Relaxed structures: VMo5Sn2

In VMo5Sn2, every Mo atom was replaced by Cr, Nb or W. Each began in the structure of VMo5Sn2, and the atoms and the lattice relaxed within its symmetry.

VCr5Sn2 (P-4m2), relaxed in PBEsol (VASP):
{"group": "P-4m2", "cell": {"a": 4.765, "c": 4.74}, "sites": [["Cr", "1d", 0, 0, 0.5], ["Cr", "4k", 0.2541, 0.5, 0.7563], ["Sn", "2g", 0, 0.5, 0.2581], ["V", "1a", 0, 0, 0]]}

VNb5Sn2 (P-4m2), relaxed in r2SCAN (VASP):
{"group": "P-4m2", "cell": {"a": 5.245, "c": 5.267}, "sites": [["Nb", "1d", 0, 0, 0.5], ["Nb", "4k", 0.2465, 0.5, 0.7458], ["Sn", "2g", 0, 0.5, 0.2428], ["V", "1a", 0, 0, 0]]}

VNb5Sn2 (P-4m2), relaxed in PBEsol (VASP):
{"group": "P-4m2", "cell": {"a": 5.2, "c": 5.221}, "sites": [["Nb", "1d", 0, 0, 0.5], ["Nb", "4k", 0.2458, 0.5, 0.7455], ["Sn", "2g", 0, 0.5, 0.2422], ["V", "1a", 0, 0, 0]]}

VW5Sn2 (P-4m2), relaxed in PBEsol (VASP):
{"group": "P-4m2", "cell": {"a": 5.087, "c": 5.008}, "sites": [["Sn", "2g", 0, 0.5, 0.2387], ["V", "1a", 0, 0, 0], ["W", "1d", 0, 0, 0.5], ["W", "4k", 0.2503, 0.5, 0.7436]]}

VCr5Sn2 (P-4m2), held on the lattice of VMo5Sn2, spin-polarized, relaxed in r2SCAN (VASP) (doubtful):
{"group": "P-4m2", "cell": {"a": 5.088, "c": 5.037}, "sites": [["Cr", "1d", 0, 0, 0.5], ["Cr", "4k", 0.2998, 0.5, 0.7659], ["Sn", "2g", 0, 0.5, 0.2596], ["V", "1a", 0, 0, 0]]}

VCr5Sn2 (P-4m2), held on the lattice of VMo5Sn2, spin-polarized, relaxed in PBEsol (VASP) (doubtful):
{"group": "P-4m2", "cell": {"a": 5.055, "c": 5.002}, "sites": [["Cr", "1d", 0, 0, 0.5], ["Cr", "4k", 0.2846, 0.5, 0.7768], ["Sn", "2g", 0, 0.5, 0.2728], ["V", "1a", 0, 0, 0]]}
